Relaxed surfaces of La5NiAu2 (Pbam)

Miller indices refer to the conventional cell with roughly a = 9.3 Å, b = 12.5 Å, c = 4.1 Å. A slab's termination, or an adsorbate's site, needn't be the most stable one. Unless it was free, the lattice is the bulk crystal's, which may come from another functional.

A (120) slab (12 Au, 30 La and 6 Ni atoms), relaxed in r2SCAN+rVV10 with the first 21 atoms held:
48
Lattice="4.039 0 0 0 22.0377 0 0 0 31.348" pbc="T T F"
La 2.02 19.185 12.194
La 2.02 9.313 12.997
La 0 0.071 13.173
Ni 0 11.09 13.173
La 2.02 12.867 13.349
La 2.02 2.995 14.152
Au 2.02 16.587 14.287
La 0 6.447 14.381
La 0 18.864 15.36
Au 2.02 21.338 15.369
Ni 0 3.767 15.762
La 0 14.786 15.762
Au 2.02 8.235 16.154
La 0 10.709 16.164
La 0 1.088 17.143
Au 2.02 12.986 17.237
La 2.02 4.54 17.372
La 2.02 16.706 18.175
La 0 7.464 18.351
Ni 0 18.483 18.351
La 2.02 20.26 18.527
La 2.02 2.154 7.882
La 2.02 5.712 8.099
Ni 0 3.939 8.207
La 2.02 17.068 9.068
La 0 20.97 9.437
Au 2.02 9.23 9.636
La 0 11.561 10.181
Au 2.02 14.03 10.368
Ni 0 18.196 10.465
La 0 7.2 10.674
Au 2.02 0.763 10.879
La 0 3.286 10.95
La 0 15.72 12.008
Au 2.02 5.504 12.149
Au 2.02 2.145 19.435
La 2.02 10.412 19.523
La 0 13.731 19.558
Au 2.02 6.796 20.541
La 0 4.417 20.636
La 0 0.545 20.976
Au 2.02 15.622 21.212
Ni 0 11.176 21.258
La 0 18.057 21.284
Au 2.02 20.366 21.654
La 0 8.296 22.202
La 2.02 11.78 22.864
La 0 14.669 23.178

A (100) slab (8 Au, 20 La and 4 Ni atoms), relaxed in r2SCAN+rVV10:
32
Lattice="4.039 0 0 0 12.6413 0 0 0 32.2914" pbc="T T F"
La 2.02 7.499 7.865
La 0 3.631 8.354
La 0 12.516 8.763
Au 2.02 10.327 9.237
Ni 0 6.386 9.281
Au 2.02 2.01 9.967
La 2.02 5.575 10.948
La 0 8.913 11.001
La 2.02 11.924 12.162
La 0 2.697 12.359
Au 2.02 8.433 13.404
Ni 0 0.038 13.769
La 0 6.203 14.043
Au 2.02 4.007 14.513
La 0 10.024 15.212
La 2.02 0.93 15.331
La 2.02 7.251 16.961
La 0 3.703 17.079
Au 2.02 10.328 17.779
La 0 12.523 18.248
Ni 0 6.359 18.522
Au 2.02 2.112 18.887
La 0 9.018 19.933
La 2.02 5.603 20.13
La 0 2.592 21.291
La 2.02 11.895 21.343
Au 2.02 8.331 22.324
Ni 0 0.066 23.011
Au 2.02 4.006 23.054
La 0 6.195 23.528
La 0 9.952 23.938
La 2.02 1.179 24.426

A (201) slab (16 Au, 40 La and 8 Ni atoms), relaxed in r2SCAN+rVV10 with the first 24 atoms held:
64
Lattice="12.1128 0 0 0 12.6413 0 0 0 26.8407" pbc="T T F"
La 9.232 7.196 11.449
La 3.176 11.766 11.449
Ni 0.669 0 11.916
La 6.725 0 11.916
La 0.669 6.321 11.916
Ni 6.725 6.321 11.916
La 10.275 0.875 12.382
La 4.219 5.445 12.382
La 1.715 2.668 12.851
La 7.771 3.653 12.851
Au 4.911 2.241 13.001
Au 10.967 4.079 13.001
Au 11.903 8.562 13.839
Au 5.847 10.4 13.839
La 2.986 8.989 13.989
La 9.043 9.973 13.989
La 6.538 7.196 14.458
La 0.482 11.766 14.458
La 4.032 0 14.925
Ni 10.088 0 14.925
Ni 4.032 6.321 14.925
La 10.088 6.321 14.925
La 7.582 0.875 15.392
La 1.525 5.445 15.392
Au 5.404 8.589 8.119
La 8.497 9.01 8.115
La 2.441 9.952 8.115
Au 11.46 10.373 8.119
La 11.908 7.098 8.323
La 5.851 11.864 8.323
La 3.303 6.33 8.951
Ni 9.527 6.386 8.981
Ni 3.47 12.576 8.981
La 9.359 12.632 8.951
La 1.011 0.881 9.208
La 7.068 5.439 9.208
La 4.431 2.593 9.913
La 10.488 3.727 9.913
Au 7.647 2.252 10.017
Au 1.59 4.069 10.017
Au 2.516 8.519 10.833
Au 8.572 10.443 10.833
La 5.689 9.007 11.042
La 11.745 9.955 11.042
La 11.125 2.686 15.799
La 5.069 3.634 15.799
Au 2.185 2.198 16.007
Au 8.242 4.122 16.007
Au 9.167 8.573 16.824
Au 3.11 10.389 16.824
La 0.27 8.914 16.928
La 6.326 10.048 16.928
La 3.69 7.202 17.632
La 9.746 11.76 17.632
La 1.398 0.009 17.889
Ni 7.287 0.065 17.859
Ni 1.23 6.256 17.859
La 7.455 6.312 17.889
La 4.906 0.777 18.518
La 10.962 5.544 18.518
Au 11.41 2.269 18.722
La 8.316 2.689 18.726
La 2.26 3.631 18.726
Au 5.353 4.052 18.722

A (120) slab (12 Au, 30 La and 6 Ni atoms), relaxed in r2SCAN+rVV10 with the first 18 atoms held:
48
Lattice="4.039 0 0 0 22.0377 0 0 0 30.369" pbc="T T F"
La 2.02 19.185 12.194
La 2.02 9.313 12.997
La 0 0.071 13.173
Ni 0 11.09 13.173
La 2.02 12.867 13.349
La 2.02 2.995 14.152
Au 2.02 16.587 14.287
La 0 6.447 14.381
La 0 18.864 15.36
Au 2.02 21.338 15.369
Ni 0 3.767 15.762
La 0 14.786 15.762
Au 2.02 8.235 16.154
La 0 10.709 16.164
La 0 1.088 17.143
Au 2.02 12.986 17.237
La 2.02 4.54 17.372
La 2.02 16.706 18.175
La 2.02 2.27 7.762
La 2.02 5.815 8.005
Ni 0 4.029 8.127
La 0 14.887 8.395
La 2.02 17.832 8.747
La 0 21.236 9.425
Au 2.02 9.064 9.549
La 0 11.389 10.17
Au 2.02 13.854 10.306
Ni 0 18.362 10.386
La 0 7.136 10.68
Au 2.02 0.884 10.944
La 0 3.321 10.884
La 0 15.81 11.972
Au 2.02 5.493 12.178
La 0 7.475 18.312
Ni 0 18.432 18.371
La 2.02 20.268 18.607
Au 2.02 2.158 19.469
La 2.02 10.492 19.464
La 0 13.847 19.534
Au 2.02 6.894 20.543
La 0 4.487 20.631
La 0 0.511 20.992
Ni 0 11.379 21.161
Au 2.02 15.485 21.187
La 0 17.887 21.321
Au 2.02 20.241 21.659
La 0 8.549 22.107
La 2.02 12.51 22.556

A (110) slab (8 Au, 20 La and 4 Ni atoms), relaxed in r2SCAN+rVV10 with the first 14 atoms held:
32
Lattice="4.039 0 0 0 15.5328 0 0 0 30.1419" pbc="T T F"
Ni 0 0.101 12.284
Ni 0 7.867 12.284
La 0 12.646 12.692
La 2.02 9.484 13.042
La 2.02 0.293 14.059
Au 2.02 4.182 14.143
La 0 6.511 14.976
Au 2.02 12.678 15.166
La 0 2.723 15.957
La 0 10.489 15.957
Au 2.02 8.3 16.748
La 0 14.468 16.937
Au 2.02 1.264 17.77
La 2.02 5.153 17.854
La 0 4.679 8.123
Au 2.02 6.953 8.465
La 0 12.971 9.011
La 0 9.068 9.562
Au 2.02 3.309 9.769
La 2.02 0.229 10.37
Au 2.02 11.379 10.462
La 2.02 6.251 11.463
La 0 3.081 12.027
La 2.02 11.583 18.832
La 0 8.316 19.121
La 0 2.479 19.805
Ni 0 5.419 19.779
Ni 0 13.129 19.794
La 2.02 14.725 20.537
Au 2.02 9.219 21.219
La 2.02 6.017 21.493
La 0 11.226 22.107

A (010) slab (8 Au, 20 La and 4 Ni atoms), relaxed in r2SCAN+rVV10:
32
Lattice="4.039 0 0 0 9.0257 0 0 0 39.9382" pbc="T T F"
La 0 2.753 7.929
Au 2.02 0.683 8.754
La 2.02 6.269 9.121
Ni 0 4.716 10.108
La 0 8.795 10.805
La 2.02 3.074 11.119
La 0 5.815 12.986
Au 2.02 8.377 12.973
La 0 1.462 14.193
Au 2.02 3.905 14.485
La 2.02 7.471 15.954
La 0 4.507 16.766
Ni 0 0.03 16.861
La 2.02 1.576 17.725
Au 2.02 5.146 19.014
La 0 7.627 19.479
La 0 3.115 20.459
Au 2.02 0.633 20.924
La 2.02 6.088 22.213
Ni 0 4.543 23.078
La 0 9.02 23.173
La 2.02 2.958 23.984
Au 2.02 8.418 25.453
La 0 5.975 25.745
La 0 1.302 26.952
Au 2.02 3.864 26.965
La 2.02 7.587 28.819
La 0 4.282 29.133
Ni 0 0.203 29.83
La 2.02 1.756 30.817
Au 2.02 5.196 31.184
La 0 7.266 32.009

A (231) slab (20 Au, 50 La and 10 Ni atoms), relaxed in r2SCAN+rVV10 with the first 29 atoms held:
80
Lattice="12.1128 0 0 -4.0318 15.5346 0 0 0 27.7487" pbc="T T F"
La 2.507 6.127 11.622
La -0.856 11.595 11.83
Au 7.871 7.598 11.913
La -1.046 7.859 12.283
Au 3.572 14.978 12.455
La 0.377 15.413 12.581
La 2.694 12.036 12.718
Ni 8.75 12.036 12.718
La 5.011 8.66 12.855
Au 1.815 9.094 12.981
La 10.465 0.679 13.154
Au 1.548 0.939 13.524
La 6.243 12.477 13.607
La 6.913 2.411 13.814
La 3.363 3.394 13.943
Ni 9.419 3.394 13.943
La -0.187 4.378 14.072
La 8.563 9.846 14.279
Au 5.178 5.849 14.362
La 8.373 6.109 14.732
Au 0.879 13.229 14.904
La -2.317 13.663 15.031
La 0 10.287 15.167
Ni 6.056 10.287 15.167
La 2.317 6.91 15.304
Au -0.879 7.345 15.43
La 3.739 14.464 15.603
Au 6.935 14.725 15.973
La 3.55 10.728 16.056
La 11.928 0.401 7.973
La -1.48 11.887 8.186
La 3.901 4.291 8.479
La 2.355 12.794 8.635
Au 7.831 12.996 8.596
La 3.691 0.075 8.867
Au 6.948 4.595 8.851
La 0.202 6.067 8.864
La 5.053 8.029 8.938
La 8.549 7.115 9.048
Ni 2.753 6.842 9.102
Au -1.455 9.23 9.58
La 7.119 1.551 9.931
La 1.657 9.49 9.889
Au 10.333 1.226 10.22
Ni -0.081 13.411 10.21
La 5.336 13.809 10.298
La 7.648 10.422 10.421
Au 4.443 10.796 10.446
Ni 2.153 14.48 10.355
La 1.143 2.434 10.787
Au 4.295 2.654 11.009
La -3.035 14.259 11.066
La 9.626 4.156 11.151
Ni -0.003 5.168 11.414
La 6.06 5.169 11.587
La 4.481 0.798 16.077
La 0.791 1.527 16.372
La 9.286 2.751 16.615
Ni 6.994 1.534 16.823
La 5.801 8.048 16.847
Au 2.533 4.172 16.894
La 5.708 4.209 17.182
Au -1.946 11.459 17.357
La 6.998 11.894 17.44
Au 8.451 5.665 17.655
La 9.444 8.558 17.66
Ni 3.03 8.681 17.697
La -0.295 5.351 17.872
La 0.794 12.759 17.913
Au 3.885 13.097 18.348
Ni -0.603 15.415 18.276
La 5.805 15.455 18.619
La 0.518 9.132 18.713
Au -0.438 2.327 18.915
La 3.13 6.487 18.983
La -2.681 14.148 18.951
La 6.163 0.368 19.151
La 2.662 2.319 19.306
Au 6.882 9.474 19.3
La 4.013 10.481 19.713

A (211) slab (16 Au, 40 La and 8 Ni atoms), relaxed in r2SCAN+rVV10 with the first 28 atoms held:
64
Lattice="12.1128 0 0 2.6936 12.9946 0 0 0 27.3513" pbc="T T F"
Au 5.178 7.884 11.674
La 8.373 8.264 11.919
La 11.926 6.411 11.96
La 2.317 9.222 12.147
Au 11.234 9.672 12.1
La 3.363 5.452 12.212
Ni 9.419 5.452 12.212
Au 7.604 1.232 12.323
La 4.408 1.682 12.276
La 10.465 2.639 12.504
La 6.913 4.492 12.463
Au 1.548 3.02 12.749
La 5.869 10.857 13.019
Ni 3.363 11.601 13.676
La 9.419 11.601 13.676
La 12.969 12.344 14.332
Au 2.484 7.186 14.602
La 5.68 7.567 14.847
La 9.232 5.714 14.888
Au 8.54 8.975 15.028
Ni 6.725 4.755 15.14
La 12.782 4.755 15.14
La 11.736 8.525 15.075
La 1.715 0.985 15.204
Au 4.911 0.535 15.251
La 7.771 1.942 15.432
La 4.219 3.795 15.391
Au 10.967 2.323 15.677
La 11.61 0.028 7.924
La 3.537 0.963 8.615
La 2.503 7.122 8.851
Au 8.166 8.419 8.976
La 11.313 8.995 9.051
La 5.952 6.147 9.348
La 5.111 9.883 9.281
La 9.703 5.321 9.366
Ni 12.227 6.298 9.359
Au 14.183 10.425 9.352
La 7.148 2.288 9.503
Au 10.321 2.07 9.56
La 1.017 3.496 9.617
Au 4.253 3.687 9.874
La 8.651 11.516 10.008
Ni 6.18 12.271 10.657
La 12.106 12.284 10.817
La 0.899 0.072 11.316
La 3.169 10.228 16.187
La 6.844 10.836 16.794
Ni 12.773 10.917 16.774
La 10.269 11.851 17.19
Au 11.765 6.519 17.529
La 2.823 6.723 17.681
Au 5.577 8.096 17.757
La 8.84 7.794 17.86
Ni 3.794 3.966 17.961
La 10.135 4.021 18.024
La 6.302 4.834 17.987
Au 4.654 12.925 17.962
La 11.011 0.361 18.088
La 4.826 1.256 18.304
Au 7.953 1.845 18.39
La 1.438 3.215 18.54
Ni 9.255 10.199 18.804
La 11.993 9.326 18.85

A (310) slab (16 Au, 40 La and 8 Ni atoms), relaxed in r2SCAN+rVV10 with the first 24 atoms held:
64
Lattice="4.039 0 0 0 38.9832 0 0 0 28.7307" pbc="T T F"
Au 2.02 7.249 12.13
Ni 0 3.135 12.464
Ni 0 22.626 12.464
Au 2.02 38.004 12.797
La 0 25.547 13.211
La 0 32.091 13.408
La 2.02 10.819 13.674
La 2.02 4.346 13.775
Au 2.02 14.151 13.835
La 0 16.477 13.927
La 0 35.969 13.927
Au 2.02 18.803 14.019
La 2.02 28.608 14.079
La 2.02 22.135 14.18
La 0 0.864 14.446
La 0 7.408 14.643
Au 2.02 33.934 15.057
Ni 0 10.328 15.39
Ni 0 29.82 15.39
Au 2.02 25.706 15.724
La 0 13.249 16.138
La 0 19.793 16.334
La 2.02 37.505 16.6
La 2.02 31.032 16.702
La 0 1.794 7.477
La 2.02 35.758 7.67
Au 2.02 38.798 8.333
La 2.02 13.818 8.418
Au 2.02 3.796 8.653
La 0 32.118 9.011
Ni 0 34.966 9.322
Ni 0 15.183 9.599
Au 2.02 11.395 10.386
La 0 37.799 10.356
La 0 5.307 10.489
La 2.02 16.769 10.6
La 2.02 23.333 10.735
La 0 28.754 10.746
La 0 9.135 10.78
La 2.02 1.929 11.085
Au 2.02 31.103 11.085
La 2.02 34.503 11.137
Au 2.02 26.484 11.202
La 0 13.329 11.592
La 0 19.756 11.893
Au 2.02 1.876 16.667
La 0 4.247 16.975
Au 2.02 6.573 16.986
La 0 23.744 17.02
La 2.02 9.829 17.091
La 2.02 16.448 17.058
La 0 27.482 17.157
La 0 34.277 17.392
Au 2.02 21.554 17.708
Ni 0 17.693 18.477
Ni 0 37.089 18.463
Au 2.02 13.539 18.651
La 0 1.016 18.828
La 0 7.187 19.335
La 2.02 19.073 19.653
La 0 11.554 19.896
Au 2.02 9.26 20.132
La 0 15.345 20.102
La 2.02 36.652 20.088

A (131) slab (16 Au, 40 La and 8 Ni atoms), relaxed in r2SCAN+rVV10 with the first 27 atoms held:
64
Lattice="9.8883 0 0 4.9494 16.7967 0 0 0 27.0712" pbc="T T F"
Au 2.721 0.812 11.7
La 8.607 7.142 11.92
La 8.015 10.864 11.884
Au 11.79 15.011 11.877
La 4.119 3.543 11.982
La 11.538 11.942 11.982
La 14.469 16.741 12.044
Au 11.287 8.872 12.087
La 5.173 13.019 12.08
Au 5.518 6.275 12.264
La 8.7 14.786 12.783
La 10.484 3.783 13.037
Ni 8.238 2.329 13.369
Ni 5.769 10.728 13.369
La 5.993 0.876 13.702
La 2.838 6.67 13.956
Au 6.021 15.181 14.475
La 6.958 4.715 14.695
La 6.365 8.437 14.659
Au 10.14 12.583 14.652
La 2.469 1.116 14.757
La 9.888 9.514 14.757
La 12.819 14.313 14.818
Au 9.637 6.444 14.861
La 3.523 10.591 14.854
Au 3.868 3.847 15.038
La 7.05 12.358 15.558
La 5.838 11.341 8.587
La 9.549 12.448 8.682
Au 4.275 3.57 9.11
La 10.393 9.141 9.239
La 12.791 14.353 9.197
Au 8.641 0.543 9.311
La 6.307 5.992 9.303
La 1.252 2.491 9.42
Au 12.817 11.278 9.395
La 7.022 15.295 9.366
Au 7.22 8.882 9.631
La 5.313 0.395 9.878
Ni 9.837 14.473 10.07
La 2.059 5.929 10.234
Ni 9.57 4.888 10.309
Ni 7.53 13.085 10.524
La 7.654 3.232 10.832
La 4.415 9.004 11.175
La 8.782 1.351 16.043
Ni 4.11 8.286 16.328
Ni 11.539 16.661 16.287
La 9.319 15.178 16.482
La 11.099 4.351 16.715
Au 4.322 12.851 17.311
La 5.172 2.136 17.422
La 4.651 5.896 17.423
La 8.274 7.094 17.448
Au 8.382 10.107 17.351
Au 7.681 4.036 17.469
La 11.165 11.813 17.504
La 6.032 15.395 17.498
Au 2.069 1.474 17.624
La 11.702 8.135 17.673
La 5.344 10.073 18.15
La 12.209 15.242 18.585
Ni 9.934 13.985 18.768
La 7.821 12.533 19.135

A (130) slab (12 Au, 30 La and 6 Ni atoms), relaxed in r2SCAN+rVV10 with the first 20 atoms held:
48
Lattice="4.039 0 0 0 29.8828 0 0 0 27.0945" pbc="T T F"
La 0 8.178 11.638
La 0 16.63 11.553
La 0 23.12 11.638
La 0 29.609 11.723
La 2.02 26.169 12.096
La 0 4.232 12.74
Au 2.02 1.794 13.16
Au 2.02 6.661 13.403
La 2.02 14.048 13.413
Ni 0 12.268 13.547
Ni 0 27.209 13.547
La 2.02 10.487 13.682
Au 2.02 17.874 13.691
Au 2.02 22.741 13.935
La 0 20.303 14.354
La 2.02 28.249 14.999
La 0 24.809 15.371
La 0 1.415 15.456
La 0 7.905 15.541
La 0 16.357 15.456
La 0 29.562 8.042
La 0 21.394 8.109
La 2.02 17.413 8.361
La 0 25.669 8.839
Au 2.02 23.305 9.35
La 2.02 6.017 9.515
Ni 0 18.772 9.535
Au 2.02 28.134 9.649
La 2.02 2.393 9.847
Ni 0 4.315 9.895
Au 2.02 14.709 10.248
Au 2.02 9.937 10.26
La 0 12.289 10.475
La 2.02 19.952 11.041
La 2.02 4.557 16.059
La 0 12.405 16.59
Au 2.02 9.992 16.911
Au 2.02 14.769 16.958
Ni 0 20.357 17.238
La 2.02 22.197 17.302
Au 2.02 26.037 17.312
Ni 0 5.592 17.645
La 2.02 18.63 17.61
Au 2.02 0.853 17.731
La 0 28.387 18.117
La 0 2.778 18.958
La 0 9.329 18.999
La 2.02 6.393 19.142
